Relaxed structures from a DFT study of Ir on Si's site in Si3N4 (P63/m)

They can include metastable forms and reference structures, such as a clean host or a free molecule. Learned potentials proposed many of the starting structures, and made any amorphous part.

A periodic cell (IrN96Si71, net moment 1 μB), relaxed in HSE06:
168
Lattice="0 -13.173 0 11.4082 -6.5865 0 -3.8027 6.5865 11.6245" pbc="T T T"
N 8.623 -15.403 0.735
Si 5.423 -14.685 0.722
Si 10.01 -14.376 0.734
N 5.231 -12.963 0.727
N 8.939 -11.25 0.731
N 1.382 -11.203 0.733
Si -0.216 -10.525 0.727
Si 7.379 -10.493 0.731
N -0.002 -8.806 0.729
N 7.615 -8.787 0.731
N 4.826 -8.749 0.73
Si 1.597 -8.158 0.741
Si 9.233 -8.145 0.713
Si 6.241 -7.744 0.73
N 9.021 -6.409 0.725
N 5.119 -4.636 0.711
Si 3.559 -3.863 0.74
N 3.83 -2.172 0.717
Si 2.485 -14.254 0.751
N 1.483 -6.426 0.752
N 1.05 -1.965 0.876
N 0.013 -4.367 2.146
N 10.381 -17.601 2.181
Si 7.809 -15.876 2.181
N 6.235 -15.15 2.178
N 10.013 -13.383 2.163
N 2.482 -13.329 2.22
Si 5.183 -12.016 2.183
Si 9.823 -11.651 2.167
Si 2.227 -11.625 2.195
N 3.817 -10.961 2.18
N 6.576 -10.987 2.185
Si 4.028 -9.254 2.184
N 2.428 -8.586 2.194
N 10.011 -8.582 2.201
N 6.19 -6.795 2.181
Si 8.975 -5.454 2.174
Si 1.385 -5.428 2.183
Si 5.985 -5.076 2.173
N 2.771 -4.387 2.184
N 7.584 -4.415 2.172
Si 0.212 -2.622 2.212
N 8.625 -15.355 3.618
Si 5.395 -14.691 3.627
Si 10.027 -14.328 3.621
N 5.223 -12.966 3.633
N 1.373 -11.194 3.643
N 8.983 -11.203 3.621
Si -0.218 -10.502 3.631
Si 7.394 -10.5 3.633
N -0.004 -8.785 3.628
N 4.82 -8.751 3.639
N 7.596 -8.784 3.644
Si 1.589 -8.112 3.636
Si 9.185 -8.112 3.64
Si 6.224 -7.738 3.638
N 1.412 -6.38 3.63
N 9.005 -6.387 3.638
N 5.166 -4.62 3.632
Si 3.587 -3.901 3.639
N 3.803 -2.19 3.632
Si 2.433 -1.136 3.646
N 1.018 -2.145 3.669
Si 5.183 -12.02 5.086
Si 2.21 -11.647 5.096
N 3.803 -10.975 5.088
N 6.587 -11.002 5.085
Si 4.014 -9.26 5.085
N 2.427 -8.557 5.087
N -1.401 -6.784 5.064
N 6.195 -6.789 5.091
Si 1.382 -5.428 5.085
Si 8.981 -5.432 5.085
Si -1.59 -5.06 5.075
Si 6.01 -5.064 5.086
N 0.003 -4.383 5.081
N 2.784 -4.408 5.087
N 7.603 -4.387 5.089
Si 0.208 -2.663 5.102
Si 7.814 -2.668 5.071
N -1.383 -1.972 5.093
N 6.224 -1.976 5.077
N 2.402 -0.194 5.102
N -1.025 2.175 5.085
N 8.625 -15.32 6.502
N 5.207 -12.974 6.535
N 1.362 -11.203 6.547
N 8.981 -11.195 6.528
Si -0.218 -10.489 6.532
Si 7.39 -10.503 6.539
N 0.002 -8.777 6.532
N 4.822 -8.77 6.539
N 7.6 -8.785 6.545
Si 1.594 -8.104 6.538
Si 9.192 -8.112 6.542
Si -1.37 -7.723 6.523
Si 6.223 -7.742 6.54
N 1.421 -6.379 6.535
N 9.013 -6.38 6.543
N 5.179 -4.619 6.543
Si 3.591 -3.911 6.54
N 1.016 -2.161 6.548
N 3.794 -2.197 6.532
Si 5.384 -1.526 6.53
Si 2.422 -1.149 6.546
N -1.32 -6.743 7.948
Si 5.174 -12.042 7.997
N 3.782 -11.001 7.998
N 6.579 -11.014 7.989
Si 4.008 -9.29 7.98
N 2.434 -8.562 7.987
N 6.208 -6.797 7.999
Si 1.38 -5.429 7.987
Si 6.02 -5.065 7.998
Si -1.576 -5.039 7.976
N 0.015 -4.374 7.994
N 2.774 -4.4 7.986
N 7.617 -4.367 8.025
Si 0.224 -2.666 7.997
Si 7.818 -2.623 7.959
N -1.376 -2 7.984
N 6.209 -1.997 7.969
N 2.389 -0.207 8.002
Si -2.419 1.159 7.99
Si 2.183 1.511 8.004
N -1.033 2.2 7.988
N -2.753 4.622 9.294
Si 7.39 -10.525 9.443
N 0.028 -8.759 9.45
N 4.82 -8.817 9.427
N 7.603 -8.805 9.443
Si 1.621 -8.099 9.444
Si 6.207 -7.789 9.429
Si -1.317 -7.667 9.418
N 1.428 -6.376 9.442
N 5.136 -4.664 9.436
N -2.421 -4.617 9.438
Si 3.577 -3.907 9.44
N 3.812 -2.2 9.443
Si -2.206 -1.571 9.436
N -2.321 0.161 9.421
N 5.219 0.177 9.446
Si -0.244 2.724 9.432
N 1.023 -2.162 9.451
Si 5.431 -1.559 9.458
Si 2.438 -1.157 9.451
N 1.316 1.951 9.465
N 3.788 -11.004 10.897
N 6.582 -11.02 10.897
Si 4.021 -9.292 10.894
N 2.453 -8.555 10.895
N 6.087 -6.894 10.894
N -1.334 -6.755 10.897
Si 1.382 -5.429 10.897
Si 5.874 -5.191 10.896
Si -1.578 -5.048 10.898
N 7.519 -4.723 10.899
N 0.013 -4.378 10.899
N 2.777 -4.402 10.898
Si 0.226 -2.67 10.902
N 6.242 -2.067 10.898
N -1.378 -2 10.901
N 2.399 -0.209 10.903
Si -2.407 1.015 10.899
Si 5.178 1.123 10.898
Si 2.191 1.509 10.901
N -1.214 2.333 10.898
Ir -3.34 3.635 10.898

A periodic cell (IrN96Si71, charge +1), relaxed in HSE06:
168
Lattice="0 -13.173 0 11.4082 -6.5865 0 -3.8027 6.5865 11.6245" pbc="T T T"
N 4.839 -8.623 0.561
N 8.635 -15.347 0.737
Si 5.403 -14.741 0.722
Si 10.04 -14.329 0.734
N 5.276 -13.002 0.71
N 1.359 -11.224 0.721
N 8.936 -11.222 0.745
Si -0.221 -10.492 0.723
Si 7.382 -10.459 0.708
N 0.016 -8.783 0.733
N 7.634 -8.764 0.73
Si 1.615 -8.12 0.715
Si 9.23 -8.097 0.725
Si 6.295 -7.688 0.697
N 1.42 -6.396 0.725
N 9.023 -6.378 0.726
N 5.18 -4.62 0.723
Si 3.587 -3.931 0.724
N 1.023 -2.201 0.716
N 3.805 -2.212 0.728
Si 2.419 -1.186 0.711
N 10.391 -17.581 2.179
Si 7.832 -15.852 2.187
N 6.235 -15.165 2.184
N 2.363 -13.428 2.175
N 10.007 -13.381 2.185
Si 5.253 -12.148 2.182
Si 2.098 -11.737 2.177
Si 9.807 -11.661 2.182
N 3.787 -11.2 2.181
N 6.429 -10.838 2.181
Ir 4.238 -9.446 2.179
N 2.465 -8.589 2.179
N 10.056 -8.555 2.175
N 6.221 -6.785 2.179
Si 1.378 -5.449 2.179
Si 8.99 -5.429 2.178
Si 6.017 -5.057 2.18
N -0.008 -4.407 2.178
N 2.78 -4.425 2.179
N 7.611 -4.391 2.181
Si 0.222 -2.694 2.173
N 8.635 -15.348 3.638
Si 5.404 -14.741 3.647
Si 10.04 -14.329 3.636
N 1.359 -11.223 3.634
N 8.936 -11.222 3.619
Si -0.221 -10.492 3.636
N 0.016 -8.783 3.628
N 7.633 -8.764 3.625
Si 1.615 -8.12 3.643
Si 9.229 -8.097 3.626
N 1.419 -6.396 3.633
N 9.023 -6.378 3.63
N 5.18 -4.62 3.637
Si 3.587 -3.931 3.634
N 1.023 -2.201 3.629
N 3.805 -2.212 3.633
Si 2.42 -1.186 3.639
N 5.276 -13.002 3.654
Si 7.382 -10.459 3.653
Si 6.294 -7.688 3.662
N 4.839 -8.623 3.797
Si 5.192 -12.017 5.096
Si 2.213 -11.657 5.085
N 3.81 -10.965 5.058
N 6.575 -10.974 5.089
N 2.403 -8.574 5.116
N -1.411 -6.794 5.086
N 6.242 -6.763 5.116
Si 1.373 -5.442 5.086
Si 8.987 -5.43 5.087
Si -1.61 -5.074 5.081
Si 6.021 -5.044 5.099
N -0.015 -4.403 5.074
N 2.777 -4.42 5.088
N 7.615 -4.384 5.085
Si 0.21 -2.69 5.077
Si 7.829 -2.674 5.092
N -1.369 -1.973 5.08
N 6.234 -1.994 5.099
N 2.408 -0.208 5.072
N -1.021 2.181 5.086
Si 3.988 -9.236 5.166
N 8.623 -15.343 6.544
N 5.215 -12.968 6.539
N 1.376 -11.202 6.531
N 8.971 -11.205 6.536
Si -0.214 -10.499 6.54
Si 7.392 -10.49 6.547
N -0.011 -8.783 6.548
N 7.604 -8.777 6.534
Si 9.196 -8.103 6.528
Si -1.385 -7.739 6.543
N 1.4 -6.382 6.544
N 9.018 -6.379 6.535
N 5.175 -4.611 6.547
Si 3.587 -3.913 6.538
N 1.022 -2.178 6.517
N 3.802 -2.197 6.535
Si 5.395 -1.526 6.544
Si 2.425 -1.155 6.529
N 4.82 -8.743 6.586
Si 1.573 -8.106 6.559
Si 6.231 -7.729 6.559
Si 5.183 -12.017 7.994
N 3.803 -10.973 7.99
N 6.585 -10.996 7.993
Si 4.008 -9.255 8.024
N 2.42 -8.558 8.004
N -1.41 -6.789 7.995
N 6.201 -6.783 8.008
Si 1.377 -5.43 7.993
Si -1.595 -5.065 7.989
Si 6.012 -5.06 8.001
N -0.004 -4.387 7.993
N 2.779 -4.409 7.992
N 7.604 -4.388 7.994
Si 0.206 -2.67 7.96
Si 7.816 -2.674 7.993
N -1.382 -1.973 7.977
N 6.23 -1.97 7.995
N 2.4 -0.199 7.973
Si -2.425 1.156 7.989
Si 2.21 1.525 7.986
N -1.019 2.172 7.99
Si 7.392 -10.497 9.445
N 7.595 -8.783 9.438
Si -1.382 -7.743 9.443
N 1.409 -6.38 9.45
N -2.427 -4.616 9.446
Si 3.589 -3.904 9.438
N 1.018 -2.157 9.397
N 3.803 -2.191 9.443
Si -2.229 -1.519 9.422
Si 5.397 -1.518 9.445
Si 2.43 -1.144 9.424
N -2.401 0.204 9.439
N 5.217 0.207 9.445
N 1.373 1.975 9.438
Si -0.216 2.673 9.443
N -2.782 4.406 9.445
N -0.003 -8.783 9.452
N 4.82 -8.753 9.463
Si 1.587 -8.111 9.453
Si 6.222 -7.736 9.454
N 5.168 -4.617 9.454
Si 0.186 -2.649 10.818
Si 5.185 -12.016 10.895
N 3.812 -10.97 10.902
N 6.584 -10.992 10.897
Si 4.025 -9.26 10.91
N 2.43 -8.581 10.896
N -1.397 -6.795 10.902
N 6.196 -6.793 10.91
Si 1.388 -5.429 10.892
Si -1.591 -5.071 10.893
Si 5.996 -5.073 10.907
N 0.006 -4.378 10.926
N 2.772 -4.387 10.897
N 7.591 -4.403 10.908
Si 7.817 -2.69 10.89
N -1.399 -1.988 10.867
N 6.238 -1.973 10.894
N 2.44 -0.177 10.867
Si -2.429 1.144 10.896
Si 2.219 1.542 10.887
N -1.025 2.166 10.895

A periodic cell (IrN96Si71, charge -5), relaxed in HSE06:
168
Lattice="0 -13.173 0 11.4082 -6.5865 0 -3.8027 6.5865 11.6245" pbc="T T T"
Ir 2.098 -13.893 0.124
N 8.618 -15.351 0.718
Si 5.344 -14.696 0.718
Si 9.988 -14.294 0.72
N 5.293 -12.959 0.742
N 8.96 -11.195 0.722
Si 7.343 -10.512 0.682
N 7.621 -8.783 0.732
N -0.042 -8.72 0.731
Si 1.569 -8.089 0.73
Si 9.229 -8.125 0.719
Si 6.267 -7.722 0.738
N 1.361 -6.36 0.726
N 9.03 -6.385 0.734
N 5.17 -4.715 0.724
Si 3.598 -3.867 0.714
N 3.889 -2.267 0.739
N 1.417 -10.93 0.815
Si -0.192 -10.449 0.756
N 4.822 -8.646 0.756
N 0.946 -2.317 0.773
N 10.377 -17.557 2.201
Si 7.804 -15.839 2.168
N 6.252 -15.124 2.188
N 9.936 -13.365 2.183
Si 5.168 -12.011 2.151
Si 2.211 -11.61 2.194
Si 9.79 -11.637 2.184
N 6.581 -10.966 2.187
N 3.825 -10.923 2.221
Si 4.016 -9.227 2.173
N 10.009 -8.571 2.207
N 2.441 -8.486 2.186
N 6.258 -6.784 2.207
Si 1.365 -5.415 2.175
Si 8.995 -5.425 2.179
Si 6.014 -5.068 2.17
N -0.034 -4.414 2.239
N 2.789 -4.445 2.176
N 7.609 -4.388 2.174
Si 0.209 -2.686 2.183
N 2.359 -13.242 2.33
N 8.627 -15.36 3.623
Si 5.377 -14.678 3.606
Si 10.007 -14.312 3.632
N 5.246 -12.949 3.638
Si -0.206 -10.47 3.647
Si 7.387 -10.493 3.633
N -0.015 -8.75 3.624
N 4.82 -8.729 3.642
Si 1.587 -8.092 3.63
Si 9.197 -8.108 3.641
Si 6.234 -7.736 3.643
N 1.39 -6.372 3.635
N 9.022 -6.379 3.636
N 5.169 -4.617 3.624
Si 3.577 -3.881 3.599
Si 2.394 -1.108 3.584
N 8.967 -11.199 3.658
N 1.387 -11.084 3.687
N 7.604 -8.777 3.668
N 1.013 -2.195 3.659
N 3.79 -2.175 3.65
Si 5.192 -12.011 5.081
Si 2.204 -11.657 5.083
N 3.807 -10.977 5.103
N 6.595 -10.985 5.105
Si 4.009 -9.263 5.077
N 2.433 -8.543 5.077
N -1.439 -6.795 5.091
N 6.199 -6.789 5.098
Si 1.382 -5.424 5.078
Si 8.986 -5.43 5.084
Si -1.598 -5.069 5.117
Si 6.002 -5.064 5.073
N -0.005 -4.394 5.116
N 2.781 -4.396 5.067
N 7.596 -4.401 5.055
Si 0.219 -2.677 5.096
Si 7.803 -2.682 5.059
N -1.375 -1.972 5.098
N 6.223 -1.971 5.069
N 2.364 -0.204 5.118
N -1.023 2.176 5.093
N 8.613 -15.394 6.496
N 5.239 -12.959 6.539
Si -0.207 -10.499 6.549
N -0.008 -8.783 6.502
N 4.833 -8.774 6.527
Si 1.587 -8.114 6.533
Si 6.228 -7.751 6.542
N 1.439 -6.383 6.514
N 9.011 -6.391 6.529
N 5.158 -4.621 6.52
Si 3.587 -3.88 6.516
N 3.806 -2.173 6.52
Si 5.398 -1.514 6.524
Si 2.41 -1.15 6.541
N 1.381 -11.2 6.554
N 9.002 -11.203 6.579
Si 7.422 -10.509 6.562
N 7.612 -8.784 6.554
Si 9.207 -8.114 6.552
Si -1.415 -7.754 6.56
N 1.012 -2.185 6.564
N 7.57 -4.435 7.914
Si 5.206 -12.02 7.999
N 3.819 -10.992 7.991
N 6.596 -10.988 8.009
Si 4.02 -9.276 7.98
N 2.442 -8.607 7.95
N -1.488 -6.844 7.982
N 6.166 -6.805 7.989
Si 1.449 -5.442 7.979
Si 5.983 -5.077 7.983
N 0.03 -4.427 8.029
N 2.781 -4.336 7.953
Si 0.217 -2.706 8.027
Si 7.81 -2.718 7.958
N -1.366 -1.967 8.004
N 6.224 -1.982 7.966
N 2.414 -0.207 7.996
Si -2.435 1.153 7.984
Si 2.219 1.515 8
N -1.008 2.132 7.981
Si -1.57 -5.137 8.079
N 0.054 -8.825 9.347
N 1.741 -6.386 9.344
N -2.749 4.259 9.339
N 4.828 -8.78 9.433
Si 1.614 -8.103 9.422
N 5.152 -4.618 9.427
N 3.811 -2.198 9.428
Si 5.407 -1.534 9.439
Si 2.44 -1.159 9.449
N -2.43 0.213 9.429
N 5.238 0.205 9.445
N 1.384 1.931 9.449
Si -0.204 2.677 9.446
Si 7.432 -10.503 9.472
N 7.602 -8.77 9.453
Si 6.214 -7.742 9.451
N -2.414 -4.586 9.473
Si 3.546 -3.924 9.469
N 1.01 -2.126 9.456
Si -2.213 -1.503 9.455
Si -1.345 -7.744 9.6
N -0.435 -6.431 10.387
Si 1.077 -5.568 10.83
Si 5.214 -12.017 10.906
N 3.819 -10.986 10.896
N 6.594 -10.97 10.923
Si 4 -9.261 10.89
N 2.448 -8.559 10.882
N 6.151 -6.774 10.887
Si 6.015 -5.03 10.887
N 2.711 -4.391 10.884
N 7.591 -4.381 10.855
Si 0.208 -2.607 10.937
N 6.235 -1.975 10.875
N -1.367 -1.861 10.905
N 2.454 -0.211 10.895
Si -2.443 1.184 10.891
Si 2.221 1.506 10.905
N -1.001 2.13 10.884
Si -3.505 3.992 10.886
Si -1.595 -5.18 10.986
N -0.033 -4.238 11.025

A periodic cell (IrN96Si71, charge -2, net moment 1 μB), relaxed in HSE06:
168
Lattice="0 -13.173 0 11.4082 -6.5865 0 -3.8027 6.5865 11.6245" pbc="T T T"
N 8.624 -15.431 0.743
Si 5.416 -14.685 0.721
Si 9.994 -14.378 0.732
N 5.246 -12.957 0.725
N 8.941 -11.257 0.71
N 1.393 -11.202 0.738
Si -0.206 -10.525 0.73
Si 7.394 -10.493 0.723
N -0.005 -8.803 0.729
N 7.613 -8.785 0.742
N 4.823 -8.727 0.728
Si 9.251 -8.155 0.708
Si 1.59 -8.133 0.73
Si 6.252 -7.742 0.731
N 1.468 -6.41 0.731
N 9.013 -6.407 0.734
N 5.125 -4.628 0.716
Si 3.55 -3.856 0.73
N 3.828 -2.164 0.721
Si 2.479 -14.222 0.758
N 1.028 -1.754 0.998
Si 9.83 -11.642 2.144
N 10.386 -17.603 2.184
Si 7.804 -15.883 2.182
N 6.234 -15.15 2.179
N 10.005 -13.384 2.161
Si 5.183 -12.011 2.183
Si 2.25 -11.613 2.201
N 6.581 -10.984 2.182
N 3.833 -10.932 2.179
Si 4.028 -9.23 2.179
N 2.425 -8.57 2.187
N 9.99 -8.603 2.214
N 6.19 -6.793 2.186
Si 8.977 -5.458 2.176
Si 1.38 -5.417 2.159
Si 5.984 -5.074 2.175
N 0.014 -4.363 2.16
N 2.775 -4.386 2.183
N 7.583 -4.42 2.178
Si 0.222 -2.592 2.179
N 2.593 -13.284 2.251
N 8.623 -15.357 3.612
Si 5.392 -14.691 3.63
Si 10.022 -14.325 3.619
N 5.246 -12.963 3.636
N 1.381 -11.185 3.645
N 8.983 -11.211 3.614
Si -0.214 -10.5 3.632
Si 7.399 -10.503 3.628
N -0.004 -8.782 3.626
N 4.815 -8.737 3.639
Si 1.587 -8.103 3.63
Si 9.186 -8.121 3.639
Si 6.227 -7.736 3.642
N 1.415 -6.375 3.621
N 9.008 -6.392 3.639
N 5.163 -4.624 3.634
Si 3.584 -3.898 3.634
N 3.803 -2.19 3.636
Si 2.429 -1.132 3.634
N 7.591 -8.786 3.656
N 1.014 -2.138 3.685
Si 5.191 -12.026 5.091
Si 2.215 -11.651 5.097
N 3.809 -10.977 5.085
N 6.591 -11.001 5.086
Si 4.012 -9.261 5.081
N 2.426 -8.556 5.083
N -1.4 -6.787 5.064
N 6.196 -6.791 5.096
Si 1.383 -5.427 5.077
Si 8.982 -5.437 5.085
Si -1.588 -5.065 5.069
Si 6.01 -5.063 5.091
N 0.003 -4.385 5.088
N 2.784 -4.407 5.083
N 7.603 -4.393 5.062
Si 0.211 -2.662 5.1
Si 7.814 -2.672 5.067
N -1.388 -1.987 5.094
N 6.22 -1.983 5.077
N 2.408 -0.195 5.106
N -1.019 2.17 5.083
N 8.618 -15.328 6.479
N 5.218 -12.98 6.539
N 1.369 -11.199 6.545
N 8.981 -11.201 6.525
Si -0.218 -10.489 6.536
Si 7.394 -10.506 6.541
N 0.001 -8.777 6.528
N 4.823 -8.777 6.534
N 7.599 -8.789 6.548
Si 1.59 -8.105 6.537
Si 9.195 -8.121 6.541
Si -1.387 -7.731 6.534
Si 6.223 -7.746 6.547
N 1.43 -6.379 6.529
N 9.029 -6.394 6.532
N 5.173 -4.631 6.545
Si 3.593 -3.912 6.539
N 3.8 -2.197 6.533
Si 5.4 -1.539 6.549
Si 2.426 -1.152 6.546
N 1.016 -2.158 6.551
N -1.303 -6.74 7.945
N 7.622 -4.401 7.932
Si 5.179 -12.053 8.006
N 3.783 -11.012 7.993
N 6.581 -11.016 7.991
Si 4.008 -9.301 7.977
N 2.44 -8.562 7.983
N 6.2 -6.811 8.004
Si 1.379 -5.429 7.983
Si 6.03 -5.068 8.013
Si -1.572 -5.05 7.975
N 0.016 -4.375 7.996
N 2.752 -4.379 7.974
Si 0.228 -2.67 7.999
Si 7.847 -2.665 7.979
N -1.379 -2.026 7.977
N 6.225 -2.015 7.98
N 2.389 -0.207 8.002
Si -2.411 1.147 7.987
Si 2.177 1.511 8.009
N -1.019 2.186 7.98
N -2.675 4.513 9.226
Si 7.395 -10.52 9.446
N 0.043 -8.75 9.45
N 4.825 -8.844 9.42
N 7.607 -8.8 9.447
Si 1.622 -8.096 9.445
Si 6.199 -7.793 9.439
Si -1.357 -7.703 9.422
N 1.453 -6.37 9.439
N 5.087 -4.683 9.412
N -2.419 -4.614 9.436
Si 3.567 -3.898 9.432
N 3.822 -2.195 9.444
Si -2.193 -1.565 9.431
N -2.235 0.147 9.401
Si -0.267 2.74 9.441
N 1.025 -2.154 9.451
Si 5.475 -1.585 9.494
Si 2.452 -1.157 9.452
N 5.228 0.169 9.451
N 1.313 1.958 9.466
N 7.47 -4.824 10.618
N 3.79 -11.01 10.895
N 6.588 -11.022 10.901
Si 4.024 -9.298 10.894
N 2.462 -8.55 10.897
N 6.008 -6.928 10.901
N -1.305 -6.74 10.882
Si 1.386 -5.424 10.895
Si 5.9 -5.196 10.853
Si -1.571 -5.051 10.894
N 0.018 -4.37 10.9
N 2.766 -4.382 10.896
Si 0.227 -2.663 10.903
N 6.262 -2.062 10.929
N -1.38 -2.009 10.902
N 2.401 -0.206 10.903
Si -2.47 1.055 10.861
Si 5.184 1.113 10.902
Si 2.187 1.514 10.9
N -1.199 2.323 10.913
Ir -3.258 3.596 11.068

A periodic cell (IrN96Si71, charge -1, net moment 2 μB), relaxed in HSE06:
168
Lattice="0 -13.173 0 11.4082 -6.5865 0 -3.8027 6.5865 11.6245" pbc="T T T"
N 8.628 -15.411 0.73
Si 5.425 -14.682 0.717
Si 10.009 -14.373 0.728
N 5.241 -12.958 0.725
N 1.384 -11.206 0.735
N 8.936 -11.25 0.73
Si -0.211 -10.524 0.728
Si 7.386 -10.491 0.73
N 0 -8.804 0.729
N 7.62 -8.783 0.734
N 4.827 -8.743 0.732
Si 1.6 -8.148 0.741
Si 9.247 -8.145 0.712
Si 6.248 -7.743 0.732
N 9.018 -6.405 0.73
N 5.121 -4.632 0.713
Si 3.552 -3.856 0.736
N 3.84 -2.167 0.717
Si 2.474 -14.265 0.766
N 1.498 -6.424 0.751
N 1.097 -1.99 0.989
N 10.383 -17.601 2.182
Si 7.809 -15.877 2.172
N 6.237 -15.147 2.174
N 10.009 -13.387 2.158
N 2.511 -13.315 2.232
Si 5.184 -12.013 2.181
Si 9.827 -11.651 2.16
Si 2.234 -11.623 2.198
N 3.822 -10.952 2.18
N 6.576 -10.98 2.185
Si 4.029 -9.247 2.185
N 2.427 -8.587 2.196
N 10.013 -8.589 2.209
N 6.191 -6.793 2.184
Si 8.975 -5.454 2.176
Si 1.386 -5.431 2.18
Si 5.983 -5.074 2.173
N 0.012 -4.383 2.184
N 2.778 -4.395 2.186
N 7.583 -4.415 2.171
Si 0.22 -2.64 2.235
N 8.626 -15.357 3.604
Si 5.39 -14.691 3.621
Si 10.025 -14.328 3.616
N 5.231 -12.964 3.63
N 1.376 -11.19 3.644
N 8.981 -11.208 3.62
Si -0.216 -10.502 3.632
Si 7.397 -10.5 3.631
N -0.004 -8.785 3.628
N 7.596 -8.783 3.649
N 4.82 -8.746 3.641
Si 1.589 -8.112 3.638
Si 9.19 -8.115 3.641
Si 6.227 -7.737 3.64
N 1.418 -6.383 3.634
N 9.006 -6.388 3.639
N 5.165 -4.62 3.633
Si 3.585 -3.9 3.637
N 3.799 -2.189 3.629
Si 2.422 -1.138 3.645
N 1.013 -2.148 3.706
Si 5.185 -12.021 5.084
Si 2.211 -11.648 5.096
N 3.805 -10.974 5.084
N 6.588 -11 5.085
Si 4.013 -9.26 5.084
N 2.426 -8.559 5.089
N -1.4 -6.785 5.058
N 6.195 -6.788 5.093
Si 1.383 -5.429 5.086
Si 8.981 -5.434 5.087
Si -1.589 -5.063 5.073
Si 6.01 -5.062 5.088
N 0.002 -4.386 5.099
N 2.784 -4.408 5.087
N 7.602 -4.389 5.074
Si 0.206 -2.665 5.122
Si 7.811 -2.669 5.051
N -1.388 -1.978 5.101
N 6.219 -1.979 5.067
N 2.404 -0.193 5.106
N -1.022 2.171 5.084
N 8.62 -15.324 6.466
N 5.209 -12.974 6.531
N 1.365 -11.201 6.547
N 8.981 -11.194 6.527
Si -0.218 -10.489 6.535
Si 7.391 -10.502 6.539
N 0 -8.778 6.53
N 4.823 -8.771 6.536
N 7.598 -8.785 6.549
Si 1.591 -8.103 6.54
Si 9.191 -8.112 6.547
Si -1.379 -7.726 6.522
Si 6.222 -7.741 6.543
N 1.429 -6.378 6.536
N 9.017 -6.383 6.543
N 5.177 -4.622 6.544
Si 3.592 -3.911 6.541
N 3.793 -2.195 6.528
Si 5.386 -1.529 6.527
Si 2.422 -1.148 6.548
N 1.014 -2.155 6.563
N -1.288 -6.729 7.934
Si 7.825 -2.639 7.937
Si 5.175 -12.04 7.994
N 3.783 -11 7.991
N 6.58 -11.013 7.988
Si 4.008 -9.29 7.977
N 2.438 -8.559 7.986
N 6.202 -6.8 8
Si 1.381 -5.426 7.988
Si 6.023 -5.064 8.005
Si -1.568 -5.038 7.973
N 0.019 -4.366 8.001
N 2.773 -4.395 7.986
N 7.617 -4.382 7.99
Si 0.224 -2.66 8.009
N -1.379 -2.001 7.989
N 6.209 -2.003 7.96
N 2.39 -0.205 8.005
Si -2.418 1.157 7.996
Si 2.182 1.514 8.006
N -1.025 2.191 7.987
N -2.708 4.603 9.181
Si 7.394 -10.523 9.443
N 0.038 -8.754 9.446
N 4.825 -8.824 9.422
N 7.605 -8.804 9.445
Si 1.623 -8.095 9.444
Si 6.206 -7.786 9.433
Si -1.327 -7.677 9.401
N 1.438 -6.372 9.443
N 5.134 -4.663 9.437
N -2.419 -4.62 9.436
Si 3.584 -3.904 9.441
N 3.817 -2.196 9.441
Si -2.205 -1.561 9.442
N -2.307 0.164 9.426
N 5.216 0.182 9.44
Si -0.25 2.73 9.437
N 1.024 -2.156 9.46
Si 5.444 -1.558 9.457
Si 2.445 -1.156 9.454
N 1.319 1.956 9.465
N 3.79 -11.004 10.894
N 6.586 -11.022 10.898
Si 4.025 -9.293 10.889
N 2.462 -8.549 10.893
N 6.071 -6.898 10.892
N -1.345 -6.765 10.896
Si 1.387 -5.424 10.897
Si 5.912 -5.176 10.896
Si -1.578 -5.06 10.898
N 7.513 -4.73 10.903
N 0.012 -4.38 10.901
N 2.775 -4.39 10.898
Si 0.225 -2.671 10.907
N -1.378 -2.005 10.904
N 6.255 -2.021 10.897
N 2.402 -0.206 10.905
Si -2.437 1.046 10.901
Si 5.181 1.121 10.897
Si 2.19 1.513 10.901
N -1.203 2.338 10.898
Ir -3.311 3.707 10.894
